Relaxed structures: Pnma La2TiO5(010) on R-3m NaHoS2(10-14)

1 cell of La2TiO5(010) on 4 of NaHoS2(10-14), with [100] along [4-40-1]; the film is strained by +2.0% and −1.7% in the plane and +0.1% along its normal. The learned potential PET-MAD placed the film on the substrate, for up to three pairs of terminations. DFT then relaxed up to 6 Å on each side of the interface, with the rest of the substrate held and the rest of the film rigid, and the same atoms of each slab alone.

The interface (28 Ho, 40 La, 28 Na, 100 O, 56 S and 20 Ti atoms), relaxed in r2SCAN+rVV10:
272
Lattice="7.8649 7.9703 0 -7.8649 7.9703 0 0 0 51.2" pbc="T T F"
S -5.896 6.377 6.728
S -1.964 6.377 6.728
S 1.969 6.377 6.728
S 5.901 6.377 6.728
S -1.966 2.114 6.935
S 1.967 2.114 6.935
Na -3.929 4.295 6.855
Na 0.003 4.295 6.855
Na 3.935 4.295 6.855
S -1.966 10.084 6.935
S 1.967 10.084 6.935
Na 0.003 12.265 6.855
Ho 0.001 0.184 7.019
Ho -3.931 8.154 7.019
Ho 0.002 8.154 7.019
Ho 3.934 8.154 7.019
S 0 0.345 9.664
Ho -1.966 2.267 9.666
Ho 1.966 2.267 9.666
Na -5.9 6.213 9.655
Na -1.968 6.213 9.655
Na 1.965 6.213 9.655
Na 5.897 6.213 9.655
S -3.932 8.315 9.664
S 0 8.315 9.664
S 3.933 8.315 9.664
Ho -1.966 10.237 9.666
Ho 1.966 10.237 9.666
S -3.934 4.143 9.756
S -0.001 4.143 9.756
S 3.931 4.143 9.756
S -0.001 12.114 9.756
S -1.966 2.31 12.43
S 1.966 2.31 12.43
S -1.966 10.281 12.43
S 1.966 10.281 12.43
Na 0 0.209 12.505
Ho -3.932 4.194 12.505
Ho 0 4.194 12.505
Ho 3.932 4.194 12.505
Na -3.932 8.18 12.505
Na 0 8.18 12.505
Na 3.932 8.18 12.505
Ho 0 12.165 12.505
S -5.899 6.079 12.58
S -1.966 6.079 12.58
S 1.966 6.079 12.58
S 5.899 6.079 12.58
S -3.932 4.25 15.229
S 0 4.25 15.229
S 3.932 4.25 15.229
S 0 12.221 15.229
Na -1.966 2.15 15.304
Na 1.966 2.15 15.304
Ho -5.899 6.135 15.304
Ho -1.966 6.135 15.304
Ho 1.966 6.135 15.304
Ho 5.899 6.135 15.304
Na -1.966 10.12 15.304
Na 1.966 10.12 15.304
S 0 0.049 15.379
S -3.932 8.019 15.379
S 0 8.019 15.379
S 3.933 8.019 15.379
S -5.899 6.191 18.027
S -1.966 6.191 18.027
S 1.966 6.191 18.027
S 5.899 6.191 18.027
Ho 0 0.105 18.103
Na -3.932 4.09 18.103
Na 0 4.09 18.103
Na 3.932 4.09 18.103
Ho -3.932 8.075 18.103
Ho 0 8.075 18.103
Ho 3.932 8.075 18.103
Na 0 12.06 18.103
S -5.899 9.959 18.178
S -1.966 9.959 18.178
S 1.966 9.959 18.178
S 5.899 9.959 18.178
S 0.006 0.18 20.839
S -3.959 8.148 20.777
S 0.012 8.128 20.848
S 3.945 8.13 20.784
Ho 1.927 2.059 20.868
Ho -1.916 9.984 20.921
S -3.933 11.911 20.934
Na -1.9 13.993 20.868
Ho -1.991 2.105 20.955
S 0.004 3.939 21.029
Na -5.901 5.984 21.011
Na -1.975 6.022 20.986
Na 1.924 6.056 20.975
Ho 1.984 10.024 20.958
S 0.016 11.869 21.055
S 3.916 11.907 21.124
Na -3.997 7.905 23.382
Na 4.043 7.871 23.403
Ho 3.962 4.053 23.51
Na -7.817 7.95 23.647
S -2.051 10.045 23.617
S -1.975 2.088 23.66
S 2 2.132 23.673
Ho -0.037 4.077 23.804
S 2.026 9.988 23.755
Ho 0.02 11.892 23.845
S -1.925 13.817 23.754
S -2 5.917 23.927
Ho -3.928 4.013 24.037
S 2.034 5.828 23.956
Na 0.029 7.917 24.12
S 1.961 13.799 24.072
O -0.187 3.63 25.995
O -0.451 11.666 26.005
O -3.413 4.254 26.234
O 0.519 8.5 26.434
La 1.89 2.352 26.657
La -3.625 7.359 26.719
La 3.205 8.293 26.722
La -1.633 13.904 26.655
Ti -1.664 4.44 26.769
O 3.843 5.868 26.791
O -5.998 7.945 26.794
O 5.534 8.1 26.797
O -3.789 9.67 26.793
Ti 0.446 10.264 26.842
O 2.162 10.611 26.937
O -1.459 6.163 27.046
O -1.925 3.812 28.515
Ti 3.459 5.442 28.539
O -4.873 6.386 28.548
La -0.123 7.41 28.514
Ti -6.444 7.532 28.546
La 3.373 11.843 28.489
O 0.915 1.438 28.611
O 2.693 3.794 28.555
O 2.344 7.027 28.574
La 6.326 9.271 28.639
O -0.153 10.041 28.591
O -2.538 12.903 28.61
O -0.209 14.719 28.553
O -2.418 8.079 28.711
O 3.957 9.545 28.683
La -2.658 10.453 28.674
O -3.457 4.744 30.51
O -0.759 5.872 30.537
O 0.706 8.452 30.53
O 1.913 11.135 30.547
La 1.781 2.487 30.557
O -0.68 2.74 30.586
Ti -1.644 4.324 30.613
O 3.76 5.84 30.566
La -3.652 7.279 30.57
O -6.068 7.824 30.556
O 5.671 8.099 30.58
La 3.229 8.3 30.568
O -3.819 9.786 30.627
Ti 0.343 10.288 30.614
O -1.201 11.325 30.607
La -1.553 13.791 30.566
O 1.031 1.385 32.524
O -1.971 3.982 32.525
O 2.39 3.976 32.524
Ti 3.398 5.453 32.524
O -4.959 6.417 32.524
O 2.445 7.064 32.523
La -0.043 7.303 32.525
Ti -6.48 7.504 32.521
O -2.322 7.968 32.524
La 6.366 9.415 32.526
O 3.975 9.655 32.525
O -0.016 9.944 32.524
La -2.449 10.442 32.525
La 3.335 11.924 32.524
O -2.638 12.912 32.524
O -0.235 14.704 32.525
La 1.8 2.49 34.485
O -0.682 2.732 34.485
Ti -1.644 4.341 34.486
O -3.472 4.847 34.485
O -0.653 5.829 34.485
O 3.731 5.812 34.485
La -3.656 7.32 34.483
O -6.09 7.814 34.484
O 5.647 8.113 34.485
O 0.733 8.405 34.485
La 3.258 8.35 34.486
O -3.782 9.797 34.484
Ti 0.371 10.255 34.488
O 1.985 11.039 34.484
O -1.148 11.344 34.485
La -1.582 13.812 34.484
O 1.031 1.385 36.445
O -1.971 3.982 36.446
O 2.39 3.976 36.445
Ti 3.398 5.453 36.445
O -4.959 6.417 36.445
O 2.445 7.064 36.444
La -0.043 7.303 36.446
Ti -6.48 7.504 36.443
O -2.322 7.968 36.446
La 6.366 9.415 36.447
O 3.975 9.655 36.446
O -0.016 9.944 36.445
La -2.449 10.442 36.446
La 3.335 11.924 36.445
O -2.638 12.912 36.445
O -0.235 14.704 36.446
La 1.8 2.49 38.406
O -0.682 2.732 38.407
Ti -1.644 4.341 38.407
O -3.472 4.847 38.406
O -0.653 5.829 38.406
O 3.731 5.812 38.406
La -3.656 7.32 38.404
O -6.09 7.814 38.406
O 5.647 8.113 38.406
O 0.733 8.405 38.406
La 3.258 8.35 38.407
O -3.782 9.797 38.405
Ti 0.371 10.255 38.41
O 1.985 11.039 38.405
O -1.148 11.344 38.406
La -1.582 13.812 38.405
O 0.988 1.369 40.349
Ti 3.412 5.459 40.295
O -4.919 6.444 40.345
O 2.415 7.041 40.337
Ti -6.465 7.494 40.294
O 2.51 3.926 40.384
O -1.973 3.963 40.369
La -0.041 7.316 40.367
O -2.326 7.976 40.372
La 6.362 9.457 40.36
O 3.938 9.655 40.388
O -0.024 9.952 40.371
La -2.454 10.458 40.357
La 3.318 11.936 40.362
O -2.624 12.944 40.366
O -0.157 14.605 40.377
O 3.769 5.936 42.234
O -6.013 7.835 42.24
O -3.513 4.816 42.334
O 5.7 8.19 42.347
O 0.787 8.392 42.329
La 1.804 2.418 42.407
O -0.652 2.719 42.37
Ti -1.656 4.351 42.433
O -0.811 5.954 42.421
La -3.546 7.314 42.404
La 3.275 8.411 42.405
O -3.71 9.814 42.372
Ti 0.368 10.264 42.414
O 1.964 11.106 42.419
O -1.211 11.328 42.365
La -1.594 13.806 42.438
O 2.373 3.951 44.028
Ti 3.312 5.429 43.966
Ti -6.505 7.438 43.989
O -2.193 8.123 44.146
O -0.307 14.806 44.106
O -2.016 3.946 44.213
La -0.024 7.444 44.239
La 6.412 9.424 44.192
O 4.107 9.756 44.159
O -0.06 9.901 44.205
La -2.43 10.456 44.198
La 3.44 11.93 44.249
O 1.093 1.2 44.447
O -5.084 6.334 44.38
O 2.359 6.941 44.391
O -2.838 12.91 44.4

The strained slab of Pnma La2TiO5(010) alone (40 La, 100 O and 20 Ti atoms), relaxed in r2SCAN+rVV10:
160
Lattice="7.8649 7.9703 0 -7.8649 7.9703 0 0 0 32" pbc="T T F"
O -0.525 3.002 7.049
O -3.375 4.706 7.017
O 0.66 8.575 7.005
O -1.012 11.455 7.069
La 1.809 2.278 7.218
La -1.694 13.817 7.227
O 3.772 5.881 7.269
La -3.572 7.262 7.331
O -6.028 7.836 7.275
O 5.531 8.049 7.306
La 3.208 8.363 7.313
O -3.864 9.603 7.316
O -1.072 6.087 7.397
O 2.056 10.886 7.371
Ti -1.644 4.409 7.466
Ti 0.383 10.31 7.457
O 2.592 3.824 9.025
Ti 3.407 5.446 9.046
O -0.202 14.616 9.044
O 0.965 1.376 9.137
O -4.872 6.412 9.124
O 2.377 7.066 9.113
La -0.07 7.397 9.062
Ti -6.46 7.479 9.059
La 6.359 9.381 9.073
O 3.941 9.585 9.143
La -2.572 10.465 9.083
La 3.331 11.912 9.057
O -2.607 12.947 9.137
O -2.025 3.902 9.211
O -2.386 8.014 9.177
O -0.094 9.929 9.213
La 1.8 2.48 11.097
O -0.658 2.767 11.108
O -3.483 4.813 11.108
O 3.735 5.836 11.097
O -0.762 5.898 11.082
La -3.657 7.311 11.128
O -6.091 7.812 11.098
O 5.683 8.127 11.067
La 3.256 8.314 11.114
O 0.757 8.434 11.113
O -3.795 9.8 11.111
O 1.925 11.127 11.094
O -1.187 11.336 11.112
La -1.57 13.814 11.104
Ti -1.656 4.353 11.171
Ti 0.355 10.277 11.169
O 1.029 1.392 13.062
O -1.973 3.99 13.062
O 2.387 3.983 13.061
Ti 3.395 5.46 13.061
O -4.962 6.424 13.061
O 2.443 7.071 13.061
La -0.046 7.31 13.062
Ti -6.482 7.511 13.059
O -2.324 7.976 13.062
La 6.364 9.422 13.063
O 3.972 9.662 13.062
O -0.018 9.951 13.061
La -2.452 10.449 13.062
La 3.333 11.931 13.062
O -2.641 12.919 13.061
O -0.238 14.711 13.063
La 1.798 2.498 15.023
O -0.685 2.739 15.023
Ti -1.647 4.349 15.024
O -3.474 4.854 15.023
O -0.656 5.836 15.022
O 3.728 5.82 15.023
La -3.659 7.327 15.021
O -6.093 7.821 15.022
O 5.644 8.12 15.023
O 0.731 8.412 15.022
La 3.256 8.357 15.023
O -3.785 9.804 15.022
Ti 0.369 10.262 15.026
O 1.983 11.046 15.022
O -1.151 11.351 15.022
La -1.584 13.819 15.022
O 1.029 1.392 16.983
O -1.973 3.99 16.983
O 2.387 3.983 16.983
Ti 3.395 5.46 16.983
O -4.962 6.424 16.983
O 2.443 7.071 16.982
La -0.046 7.31 16.983
Ti -6.482 7.511 16.98
O -2.324 7.976 16.983
La 6.364 9.422 16.984
O 3.972 9.662 16.984
O -0.018 9.951 16.982
La -2.452 10.449 16.983
La 3.333 11.931 16.983
O -2.641 12.919 16.983
O -0.238 14.711 16.984
La 1.798 2.498 18.944
O -0.685 2.739 18.944
Ti -1.647 4.349 18.945
O -3.474 4.854 18.944
O -0.656 5.836 18.944
O 3.728 5.82 18.944
La -3.659 7.327 18.942
O -6.093 7.821 18.943
O 5.644 8.12 18.944
O 0.731 8.412 18.944
La 3.256 8.357 18.945
O -3.785 9.804 18.943
Ti 0.369 10.262 18.947
O 1.983 11.046 18.943
O -1.151 11.351 18.944
La -1.584 13.819 18.943
Ti 3.41 5.466 20.832
Ti -6.467 7.501 20.831
O 0.986 1.376 20.886
O 2.507 3.933 20.922
O -1.975 3.971 20.907
O -4.922 6.451 20.882
O 2.412 7.048 20.874
La -0.044 7.323 20.905
O -2.328 7.983 20.91
La 6.359 9.464 20.898
O 3.935 9.662 20.925
O -0.026 9.959 20.909
La -2.456 10.465 20.895
La 3.315 11.943 20.9
O -2.627 12.951 20.903
O -0.159 14.612 20.914
O 3.767 5.943 22.772
O -6.015 7.842 22.778
La 1.802 2.425 22.945
O -0.654 2.726 22.908
O -3.515 4.823 22.871
La -3.549 7.321 22.942
O 5.697 8.197 22.885
O 0.784 8.399 22.866
La 3.272 8.418 22.943
O -3.713 9.821 22.91
O -1.214 11.335 22.903
Ti -1.659 4.358 22.971
O -0.814 5.961 22.959
Ti 0.365 10.271 22.951
O 1.962 11.113 22.957
La -1.597 13.813 22.976
Ti 3.309 5.436 24.504
Ti -6.508 7.445 24.527
O 2.371 3.958 24.566
O -0.31 14.813 24.644
O -2.196 8.13 24.683
La 6.409 9.431 24.73
O 4.105 9.763 24.696
O -0.062 9.908 24.743
La -2.433 10.463 24.735
O -2.018 3.953 24.75
La -0.027 7.451 24.776
La 3.437 11.937 24.787
O -5.087 6.341 24.917
O 2.357 6.948 24.928
O -2.84 12.917 24.938
O 1.09 1.207 24.985
